Relaxed structures from a DFT study of a neutral C atom on Si's site in clean Si(001)-2×1, strained by +1.5% in its plane

They can include metastable forms, forms that only their symmetry keeps from distorting, and reference structures, such as a clean host or a free molecule. Many lattices were held, and may come from another functional. Learned potentials proposed many of the starting structures, and made any amorphous part.

A slab (1 C, 32 H and 223 Si atoms), relaxed in r2SCAN+rVV10 with the first 64 atoms held:
256
Lattice="15.6054 0 0 0 15.6054 0 0 0 30" pbc="T T F"
H 1.144 1.951 6
H 2.758 1.951 6
H 5.045 1.951 6
H 6.659 1.951 6
H 8.946 1.951 6
H 10.56 1.951 6
H 12.848 1.951 6
H 14.462 1.951 6
H 1.144 5.852 6
H 2.758 5.852 6
H 5.045 5.852 6
H 6.659 5.852 6
H 8.946 5.852 6
H 10.56 5.852 6
H 12.848 5.852 6
H 14.462 5.852 6
H 1.144 9.753 6
H 2.758 9.753 6
H 5.045 9.753 6
H 6.659 9.753 6
H 8.946 9.753 6
H 10.56 9.753 6
H 12.848 9.753 6
H 14.462 9.753 6
H 1.144 13.655 6
H 2.758 13.655 6
H 5.045 13.655 6
H 6.659 13.655 6
H 8.946 13.655 6
H 10.56 13.655 6
H 12.848 13.655 6
H 14.462 13.655 6
Si 0 1.951 6.955
Si 3.901 1.951 6.955
Si 7.803 1.951 6.955
Si 11.704 1.951 6.955
Si 0 5.852 6.955
Si 3.901 5.852 6.955
Si 7.803 5.852 6.955
Si 11.704 5.852 6.955
Si 0 9.753 6.955
Si 3.901 9.753 6.955
Si 7.803 9.753 6.955
Si 11.704 9.753 6.955
Si 0 13.655 6.955
Si 3.901 13.655 6.955
Si 7.803 13.655 6.955
Si 11.704 13.655 6.955
Si 0 0 8.3
Si 3.901 0 8.3
Si 7.803 0 8.3
Si 11.704 0 8.3
Si 0 3.901 8.3
Si 3.901 3.901 8.3
Si 7.803 3.901 8.3
Si 11.704 3.901 8.3
Si 0 7.803 8.3
Si 3.901 7.803 8.3
Si 7.803 7.803 8.3
Si 11.704 7.803 8.3
Si 0 11.704 8.3
Si 3.901 11.704 8.3
Si 7.803 11.704 8.3
Si 11.704 11.704 8.3
Si 5.851 -0.001 9.647
Si 9.754 0 9.639
Si 13.656 0 9.647
Si 1.95 3.902 9.641
Si 5.852 3.901 9.646
Si 9.753 3.901 9.638
Si 13.655 3.901 9.646
Si 1.951 7.802 9.641
Si 5.852 7.802 9.645
Si 9.754 7.803 9.637
Si 13.655 7.802 9.645
Si 1.95 11.703 9.641
Si 5.852 11.703 9.646
Si 9.753 11.704 9.638
Si 13.655 11.704 9.646
Si 1.951 -0.001 9.65
Si 1.951 1.958 10.991
Si 5.851 1.951 10.992
Si 9.754 1.952 10.979
Si 13.656 1.951 10.993
Si 1.951 5.852 10.982
Si 5.853 5.852 10.992
Si 9.754 5.852 10.975
Si 13.654 5.852 10.991
Si 1.951 9.753 10.982
Si 5.853 9.752 10.992
Si 9.754 9.753 10.975
Si 13.654 9.752 10.991
Si 1.95 13.646 10.991
Si 5.85 13.653 10.993
Si 9.753 13.653 10.978
Si 13.656 13.653 10.993
Si 0.003 1.959 12.34
Si 3.9 1.959 12.34
Si 7.81 1.95 12.327
Si 11.697 1.952 12.327
Si 0.006 5.853 12.33
Si 3.896 5.853 12.331
Si 7.813 5.852 12.326
Si 11.694 5.852 12.325
Si 0.006 9.75 12.33
Si 3.896 9.751 12.331
Si 7.813 9.751 12.325
Si 11.694 9.752 12.326
Si 0.002 13.644 12.34
Si 3.899 13.645 12.34
Si 7.809 13.652 12.326
Si 11.697 13.652 12.327
Si 0.006 -0.001 13.672
Si 3.886 0 13.672
Si 11.686 -0.001 13.667
Si 0.004 3.915 13.688
Si 3.908 3.914 13.69
Si 7.821 3.902 13.668
Si 11.696 3.903 13.67
Si 0.003 7.801 13.675
Si 3.888 7.802 13.675
Si 7.814 7.801 13.669
Si 11.683 7.802 13.668
Si 0.004 11.688 13.688
Si 3.907 11.69 13.69
Si 7.82 11.701 13.668
Si 11.696 11.701 13.67
Si 7.811 15.604 13.668
Si 1.946 -0.001 15.04
Si 5.849 -0.001 14.985
Si 9.748 -0.002 15.036
Si 1.956 3.906 15.042
Si 5.88 3.923 15.013
Si 9.759 3.894 15.032
Si 13.641 3.925 15.013
Si 1.945 7.801 15.037
Si 5.854 7.802 14.989
Si 9.748 7.801 15.042
Si 13.64 7.802 14.989
Si 1.955 11.698 15.042
Si 5.879 11.681 15.013
Si 9.758 11.709 15.032
Si 13.641 11.678 15.013
Si 13.645 15.604 14.984
Si 5.86 1.953 16.316
Si 13.653 1.954 16.313
Si 13.653 13.648 16.312
Si 5.86 13.651 16.315
Si 9.755 1.948 16.389
Si 1.952 1.952 16.39
Si 9.752 5.841 16.384
Si 1.951 5.855 16.393
Si 5.887 5.883 16.356
Si 13.62 5.886 16.358
Si 1.95 9.748 16.392
Si 5.887 9.721 16.356
Si 13.62 9.718 16.359
Si 9.752 9.763 16.383
Si 1.952 13.651 16.389
Si 9.755 13.655 16.39
Si 7.768 1.948 17.696
Si 3.945 1.953 17.689
Si 11.746 1.952 17.691
Si 15.565 1.952 17.69
Si 3.947 5.855 17.691
Si 7.816 5.889 17.748
Si 11.688 5.889 17.748
Si 15.56 5.858 17.693
Si 3.947 9.748 17.69
Si 7.816 9.715 17.748
Si 11.688 9.714 17.748
Si 15.56 9.747 17.693
Si 11.746 13.65 17.691
Si 3.945 13.65 17.688
Si 7.767 13.655 17.696
Si 15.565 13.652 17.689
Si 3.988 -0.001 19.02
Si 7.785 -0.001 19.036
Si 15.58 -0.001 19.027
Si 3.936 3.903 19.031
Si 7.73 3.904 19.027
Si 11.729 3.905 19.03
Si 15.521 3.904 19.027
Si 4.018 7.802 19.021
Si 15.532 7.802 19.031
Si 3.934 11.7 19.03
Si 7.729 11.699 19.027
Si 11.729 11.698 19.03
Si 15.52 11.701 19.026
Si 11.799 15.604 19.018
Si 8.056 7.802 19.181
Si 11.478 7.802 19.184
Si 1.992 0 20.24
Si 9.81 -0.001 20.236
Si 1.916 3.905 20.243
Si 9.72 4.011 20.247
Si 1.986 7.803 20.239
C 9.764 7.802 20.218
Si 9.719 11.593 20.246
Si 1.915 11.702 20.243
Si 5.883 -0.001 20.48
Si 5.826 3.908 20.483
Si 13.623 3.911 20.485
Si 5.968 7.802 20.458
Si 13.588 7.802 20.463
Si 5.825 11.694 20.483
Si 13.623 11.691 20.486
Si 13.694 15.604 20.482
Si 9.775 6.162 21.33
Si 9.775 9.442 21.329
Si 9.769 2.001 21.528
Si 9.771 13.603 21.528
Si 1.953 1.951 21.551
Si 1.952 5.857 21.553
Si 1.951 9.75 21.553
Si 1.953 13.655 21.552
Si 5.842 1.951 21.865
Si 13.666 1.951 21.865
Si 5.838 5.874 21.851
Si 13.653 5.873 21.859
Si 5.837 9.729 21.851
Si 13.653 9.729 21.859
Si 5.842 13.651 21.865
Si 13.665 13.651 21.867
Si 7.958 5.842 22.942
Si 7.958 9.761 22.943
Si 7.925 2.045 23.044
Si 11.541 6.052 22.956
Si 11.54 9.554 22.955
Si 7.926 13.559 23.043
Si 3.779 1.849 23.089
Si 11.594 1.861 23.068
Si 0.125 2.051 23.086
Si 0.115 5.757 23.082
Si 3.782 5.964 23.091
Si 3.781 9.637 23.091
Si 0.115 9.841 23.082
Si 0.125 13.547 23.089
Si 11.594 13.743 23.069
Si 3.78 13.752 23.089
Si 10.729 3.959 23.666
Si 10.728 11.646 23.667
Si 8.826 -0.001 23.79
Si 2.905 3.907 23.808
Si 1.005 7.799 23.816
Si 8.851 7.802 23.815
Si 2.905 11.694 23.808
Si 1.002 15.601 23.814
Si 8.531 3.98 24.271
Si 8.53 11.624 24.272
Si 11.037 0 24.465
Si 0.678 3.906 24.49
Si 3.23 7.8 24.519
Si 11.094 7.803 24.537
Si 0.678 11.691 24.491
Si 3.228 15.603 24.499

A slab (1 C, 32 H and 223 Si atoms), relaxed in r2SCAN+rVV10 with the first 64 atoms held:
256
Lattice="15.6054 0 0 0 15.6054 0 0 0 30" pbc="T T F"
H 1.144 1.951 6
H 2.758 1.951 6
H 5.045 1.951 6
H 6.659 1.951 6
H 8.946 1.951 6
H 10.56 1.951 6
H 12.848 1.951 6
H 14.462 1.951 6
H 1.144 5.852 6
H 2.758 5.852 6
H 5.045 5.852 6
H 6.659 5.852 6
H 8.946 5.852 6
H 10.56 5.852 6
H 12.848 5.852 6
H 14.462 5.852 6
H 1.144 9.753 6
H 2.758 9.753 6
H 5.045 9.753 6
H 6.659 9.753 6
H 8.946 9.753 6
H 10.56 9.753 6
H 12.848 9.753 6
H 14.462 9.753 6
H 1.144 13.655 6
H 2.758 13.655 6
H 5.045 13.655 6
H 6.659 13.655 6
H 8.946 13.655 6
H 10.56 13.655 6
H 12.848 13.655 6
H 14.462 13.655 6
Si 0 1.951 6.955
Si 3.901 1.951 6.955
Si 7.803 1.951 6.955
Si 11.704 1.951 6.955
Si 0 5.852 6.955
Si 3.901 5.852 6.955
Si 7.803 5.852 6.955
Si 11.704 5.852 6.955
Si 0 9.753 6.955
Si 3.901 9.753 6.955
Si 7.803 9.753 6.955
Si 11.704 9.753 6.955
Si 0 13.655 6.955
Si 3.901 13.655 6.955
Si 7.803 13.655 6.955
Si 11.704 13.655 6.955
Si 0 0 8.3
Si 3.901 0 8.3
Si 7.803 0 8.3
Si 11.704 0 8.3
Si 0 3.901 8.3
Si 3.901 3.901 8.3
Si 7.803 3.901 8.3
Si 11.704 3.901 8.3
Si 0 7.803 8.3
Si 3.901 7.803 8.3
Si 7.803 7.803 8.3
Si 11.704 7.803 8.3
Si 0 11.704 8.3
Si 3.901 11.704 8.3
Si 7.803 11.704 8.3
Si 11.704 11.704 8.3
Si 1.955 0.009 9.645
Si 5.851 0.002 9.645
Si 9.755 0.004 9.636
Si 1.952 3.904 9.639
Si 5.852 3.903 9.644
Si 9.753 3.904 9.634
Si 13.653 3.904 9.647
Si 1.953 7.801 9.639
Si 5.852 7.802 9.644
Si 9.754 7.801 9.635
Si 13.653 7.801 9.647
Si 1.954 11.695 9.645
Si 5.851 11.703 9.645
Si 9.754 11.702 9.636
Si 13.651 0.008 9.652
Si 13.651 11.697 9.653
Si 1.963 1.966 10.992
Si 5.853 1.954 10.99
Si 9.754 1.956 10.974
Si 13.643 1.964 11.006
Si 1.955 5.853 10.98
Si 5.855 5.852 10.99
Si 9.752 5.853 10.973
Si 13.65 5.852 10.995
Si 1.963 9.739 10.993
Si 9.754 9.75 10.974
Si 13.643 9.741 11.006
Si 5.853 9.751 10.99
Si 1.95 13.655 10.973
Si 5.851 13.655 10.987
Si 9.754 13.656 10.969
Si 13.653 13.655 10.989
Si 0.008 1.959 12.326
Si 7.813 1.95 12.317
Si 11.675 1.974 12.35
Si 0.008 5.853 12.322
Si 3.9 5.853 12.33
Si 7.814 5.853 12.324
Si 11.686 5.853 12.33
Si 0.009 9.746 12.327
Si 11.675 9.733 12.349
Si 7.813 9.754 12.318
Si 0.008 13.656 12.322
Si 3.891 13.656 12.321
Si 7.813 13.656 12.316
Si 11.692 13.656 12.321
Si 3.912 1.977 12.351
Si 3.913 9.73 12.352
Si 0.006 0.004 13.661
Si 3.883 0.006 13.661
Si 7.813 0.001 13.657
Si 11.68 0.005 13.662
Si 0.016 3.91 13.668
Si 3.928 3.937 13.711
Si 7.82 3.897 13.659
Si 11.66 3.935 13.708
Si 0.006 7.796 13.67
Si 3.92 7.769 13.71
Si 7.811 7.807 13.661
Si 11.652 7.773 13.706
Si 0.017 11.702 13.66
Si 3.894 11.702 13.662
Si 7.823 11.705 13.654
Si 11.691 11.703 13.663
Si 1.944 0.006 15.029
Si 5.847 0.004 14.966
Si 9.745 0.002 15.031
Si 13.644 0.007 14.97
Si 1.96 3.909 15.033
Si 13.651 3.912 14.978
Si 5.915 3.95 15.038
Si 1.952 7.797 15.033
Si 5.902 7.754 15.04
Si 13.638 7.797 14.978
Si 1.955 11.703 15.029
Si 5.862 11.705 14.964
Si 9.755 11.704 15.03
Si 13.659 11.702 14.971
Si 9.701 3.942 15.092
Si 9.693 7.765 15.092
Si 5.859 1.958 16.289
Si 13.648 1.958 16.3
Si 13.6 5.854 16.309
Si 5.858 9.751 16.287
Si 13.648 9.75 16.301
Si 5.851 13.656 16.287
Si 13.651 13.658 16.293
Si 1.95 1.957 16.382
Si 9.746 1.956 16.379
Si 1.987 5.854 16.381
Si 1.95 9.751 16.381
Si 9.746 9.751 16.378
Si 1.948 13.657 16.377
Si 9.751 13.656 16.379
Si 6.128 5.851 16.489
Si 9.472 5.853 16.549
Si 3.949 1.963 17.671
Si 11.74 1.963 17.682
Si 15.559 1.958 17.678
Si 7.759 2.051 17.666
Si 4.03 5.85 17.669
C 7.763 5.855 17.661
Si 11.641 5.852 17.681
Si 15.555 5.859 17.671
Si 3.949 9.748 17.669
Si 7.758 9.656 17.663
Si 11.74 9.745 17.681
Si 15.56 9.753 17.678
Si 3.943 13.655 17.669
Si 7.755 13.658 17.666
Si 11.745 13.655 17.677
Si 15.559 13.661 17.673
Si 7.739 4.191 18.808
Si 7.776 7.515 18.808
Si 3.988 0.006 18.999
Si 7.767 0.047 18.994
Si 11.789 0.004 19.011
Si 15.571 0.005 19.016
Si 3.933 3.916 19.012
Si 11.734 3.914 19.027
Si 15.517 3.914 19.009
Si 3.985 7.792 19.002
Si 11.784 7.791 19.018
Si 15.57 7.8 19.018
Si 3.934 11.701 19.006
Si 7.714 11.66 18.986
Si 11.736 11.702 19.015
Si 15.516 11.709 19.008
Si 9.736 7.733 20.145
Si 1.989 0.005 20.217
Si 9.779 0.001 20.208
Si 1.911 3.915 20.22
Si 9.673 3.955 20.156
Si 1.987 7.796 20.219
Si 1.914 11.706 20.217
Si 9.706 11.693 20.204
Si 5.873 3.971 20.383
Si 5.928 7.738 20.383
Si 5.888 0.011 20.453
Si 13.685 0.005 20.478
Si 13.628 3.915 20.478
Si 13.684 7.798 20.478
Si 5.83 11.697 20.451
Si 13.625 11.708 20.476
Si 1.946 1.961 21.519
Si 9.703 1.979 21.468
Si 9.755 5.846 21.542
Si 1.949 5.856 21.544
Si 9.707 9.707 21.454
Si 1.944 9.752 21.519
Si 9.743 13.647 21.517
Si 1.96 13.658 21.526
Si 5.883 1.997 21.784
Si 5.848 5.856 21.846
Si 5.882 9.714 21.785
Si 5.862 13.656 21.834
Si 13.656 1.963 21.856
Si 13.658 5.857 21.879
Si 13.647 9.752 21.856
Si 13.663 13.659 21.87
Si 3.805 1.891 23.011
Si 11.55 1.892 23.007
Si 7.916 2.071 23.041
Si 3.803 9.635 23.013
Si 11.538 9.641 22.998
Si 7.921 9.829 23.026
Si 3.801 13.768 23.047
Si 0.127 2.056 23.071
Si 0.126 5.749 23.092
Si 7.912 5.744 23.069
Si 3.788 5.969 23.07
Si 11.584 5.972 23.087
Si 0.122 9.847 23.067
Si 0.141 13.551 23.076
Si 7.919 13.555 23.054
Si 11.577 13.769 23.06
Si 10.683 11.709 23.747
Si 1.025 0.007 23.782
Si 8.784 0.015 23.763
Si 2.913 3.919 23.786
Si 10.679 3.931 23.784
Si 1.012 7.802 23.799
Si 8.8 7.787 23.786
Si 2.945 11.7 23.755
Si 3.264 0.033 24.433
Si 11.007 0.043 24.417
Si 8.472 11.685 24.426
Si 0.692 3.896 24.493
Si 8.455 3.9 24.485
Si 3.246 7.823 24.47
Si 11.025 7.83 24.478
Si 0.723 11.693 24.465

A slab (1 C, 32 H and 223 Si atoms), relaxed in r2SCAN+rVV10 with the first 64 atoms held:
256
Lattice="15.6054 0 0 0 15.6054 0 0 0 30" pbc="T T F"
H 1.144 1.951 6
H 2.758 1.951 6
H 5.045 1.951 6
H 6.659 1.951 6
H 8.946 1.951 6
H 10.56 1.951 6
H 12.848 1.951 6
H 14.462 1.951 6
H 1.144 5.852 6
H 2.758 5.852 6
H 5.045 5.852 6
H 6.659 5.852 6
H 8.946 5.852 6
H 10.56 5.852 6
H 12.848 5.852 6
H 14.462 5.852 6
H 1.144 9.753 6
H 2.758 9.753 6
H 5.045 9.753 6
H 6.659 9.753 6
H 8.946 9.753 6
H 10.56 9.753 6
H 12.848 9.753 6
H 14.462 9.753 6
H 1.144 13.655 6
H 2.758 13.655 6
H 5.045 13.655 6
H 6.659 13.655 6
H 8.946 13.655 6
H 10.56 13.655 6
H 12.848 13.655 6
H 14.462 13.655 6
Si 0 1.951 6.955
Si 3.901 1.951 6.955
Si 7.803 1.951 6.955
Si 11.704 1.951 6.955
Si 0 5.852 6.955
Si 3.901 5.852 6.955
Si 7.803 5.852 6.955
Si 11.704 5.852 6.955
Si 0 9.753 6.955
Si 3.901 9.753 6.955
Si 7.803 9.753 6.955
Si 11.704 9.753 6.955
Si 0 13.655 6.955
Si 3.901 13.655 6.955
Si 7.803 13.655 6.955
Si 11.704 13.655 6.955
Si 0 0 8.3
Si 3.901 0 8.3
Si 7.803 0 8.3
Si 11.704 0 8.3
Si 0 3.901 8.3
Si 3.901 3.901 8.3
Si 7.803 3.901 8.3
Si 11.704 3.901 8.3
Si 0 7.803 8.3
Si 3.901 7.803 8.3
Si 7.803 7.803 8.3
Si 11.704 7.803 8.3
Si 0 11.704 8.3
Si 3.901 11.704 8.3
Si 7.803 11.704 8.3
Si 11.704 11.704 8.3
Si 1.951 0.001 9.631
Si 5.855 0 9.644
Si 9.75 0 9.633
Si 13.654 0 9.642
Si 1.951 3.902 9.629
Si 13.655 3.901 9.64
Si 1.951 7.803 9.626
Si 5.849 7.803 9.639
Si 9.757 7.802 9.629
Si 13.655 7.803 9.638
Si 1.951 11.705 9.628
Si 13.654 11.705 9.64
Si 5.871 3.93 9.667
Si 9.734 3.932 9.658
Si 5.871 11.675 9.667
Si 9.734 11.673 9.658
Si 1.953 1.953 10.964
Si 5.855 1.96 10.98
Si 9.749 1.96 10.961
Si 13.653 1.951 10.983
Si 1.953 5.854 10.96
Si 5.892 5.901 11.036
Si 9.711 5.902 11.021
Si 13.653 5.853 10.978
Si 5.892 9.704 11.036
Si 9.711 9.702 11.021
Si 1.953 9.752 10.959
Si 13.653 9.752 10.978
Si 5.854 13.645 10.98
Si 9.749 13.644 10.961
Si 1.952 13.654 10.964
Si 13.652 13.654 10.984
Si 0.011 1.95 12.31
Si 3.895 1.955 12.31
Si 7.812 1.996 12.307
Si 11.689 1.955 12.31
Si 0.011 5.852 12.303
Si 3.897 5.86 12.301
Si 11.69 5.857 12.301
Si 3.897 9.746 12.301
Si 11.69 9.748 12.301
Si 0.011 9.752 12.303
Si 3.894 13.65 12.31
Si 7.812 13.608 12.306
Si 0.01 13.653 12.31
Si 11.688 13.65 12.309
Si 7.811 6.126 12.483
Si 7.811 9.478 12.483
Si 0.01 -0.001 13.648
Si 3.885 0 13.643
Si 7.812 -0.001 13.634
Si 11.68 0 13.643
Si 0.018 3.903 13.644
Si 3.9 3.91 13.644
Si 11.685 3.908 13.645
Si 7.819 3.995 13.64
Si 0.012 7.802 13.64
Si 3.986 7.803 13.635
C 7.81 7.802 13.629
Si 11.595 7.802 13.63
Si 7.819 11.609 13.64
Si 0.018 11.7 13.644
Si 3.899 11.695 13.644
Si 11.684 11.696 13.645
Si 6.132 7.802 14.758
Si 9.468 7.802 14.802
Si 5.851 -0.001 14.947
Si 13.656 3.905 14.948
Si 13.605 7.802 14.937
Si 13.655 11.699 14.948
Si 1.948 -0.001 15.011
Si 9.74 -0.001 15.008
Si 13.645 -0.001 14.951
Si 1.96 3.904 15.008
Si 5.868 3.904 14.952
Si 9.743 3.903 15.009
Si 1.996 7.802 14.993
Si 1.96 11.699 15.007
Si 5.867 11.7 14.951
Si 9.743 11.7 15.009
Si 5.909 5.898 16.203
Si 5.909 9.705 16.204
Si 5.857 1.949 16.274
Si 13.649 1.952 16.275
Si 1.959 5.861 16.348
Si 9.689 5.899 16.279
Si 13.645 5.86 16.268
Si 1.959 9.743 16.349
Si 9.688 9.704 16.279
Si 13.644 9.743 16.268
Si 5.857 13.653 16.273
Si 13.649 13.651 16.275
Si 1.952 1.952 16.357
Si 9.742 1.95 16.357
Si 1.953 13.65 16.358
Si 9.742 13.653 16.357
Si 11.736 1.953 17.649
Si 3.98 5.884 17.6
Si 11.703 5.886 17.598
Si 15.562 5.862 17.642
Si 3.979 9.718 17.601
Si 11.702 9.716 17.598
Si 15.562 9.742 17.643
Si 11.736 13.647 17.649
Si 7.756 1.947 17.663
Si 3.949 1.952 17.65
Si 15.561 1.951 17.651
Si 7.756 5.851 17.652
Si 7.756 9.751 17.652
Si 3.949 13.648 17.65
Si 7.756 13.655 17.663
Si 15.561 13.652 17.651
Si 15.571 -0.001 18.992
Si 3.956 3.925 18.96
Si 7.712 3.903 18.993
Si 11.708 3.927 18.958
Si 15.518 3.91 18.977
Si 3.997 7.801 18.979
Si 7.768 7.8 18.996
Si 11.776 7.801 18.976
Si 15.573 7.802 18.996
Si 3.955 11.677 18.961
Si 7.712 11.699 18.993
Si 11.708 11.675 18.959
Si 15.518 11.694 18.978
Si 3.99 15.603 18.987
Si 7.766 15.603 19.006
Si 11.782 15.602 18.984
Si 1.989 -0.001 20.198
Si 1.928 3.919 20.174
Si 9.711 3.905 20.203
Si 1.995 7.802 20.196
Si 9.785 7.799 20.208
Si 1.927 11.686 20.175
Si 9.711 11.695 20.204
Si 9.788 15.602 20.21
Si 13.606 3.917 20.424
Si 13.674 7.802 20.442
Si 13.606 11.685 20.425
Si 13.677 15.604 20.445
Si 5.818 3.905 20.455
Si 5.882 7.801 20.459
Si 5.818 11.695 20.455
Si 5.876 15.603 20.462
Si 1.955 1.964 21.489
Si 9.75 1.952 21.513
Si 1.953 5.854 21.508
Si 9.748 5.85 21.522
Si 9.748 9.748 21.52
Si 1.953 9.751 21.508
Si 1.954 13.641 21.492
Si 9.749 13.646 21.515
Si 5.845 1.952 21.846
Si 13.64 1.961 21.817
Si 13.643 5.853 21.833
Si 13.644 9.749 21.833
Si 5.845 13.647 21.847
Si 13.641 13.641 21.819
Si 5.849 5.851 21.852
Si 5.848 9.749 21.852
Si 3.767 1.856 23.046
Si 11.579 1.854 23.046
Si 0.116 2.06 23.016
Si 0.114 5.747 23.036
Si 0.115 9.85 23.036
Si 0.115 13.536 23.02
Si 3.767 13.747 23.047
Si 11.58 13.749 23.048
Si 7.922 2.052 23.052
Si 7.921 5.748 23.063
Si 3.773 5.953 23.058
Si 11.578 5.954 23.058
Si 11.578 9.65 23.056
Si 3.772 9.65 23.058
Si 7.922 9.849 23.062
Si 7.921 13.545 23.054
Si 0.979 15.6 23.739
Si 2.884 3.904 23.779
Si 10.699 3.903 23.782
Si 0.99 7.797 23.768
Si 8.803 7.799 23.789
Si 2.883 11.698 23.78
Si 10.698 11.701 23.783
Si 8.801 15.601 23.773
Si 3.192 -0.001 24.433
Si 11.026 -0.001 24.449
Si 0.654 3.897 24.449
Si 8.475 3.896 24.469
Si 3.21 7.801 24.463
Si 11.03 7.802 24.469
Si 0.654 11.699 24.451
Si 8.474 11.7 24.47
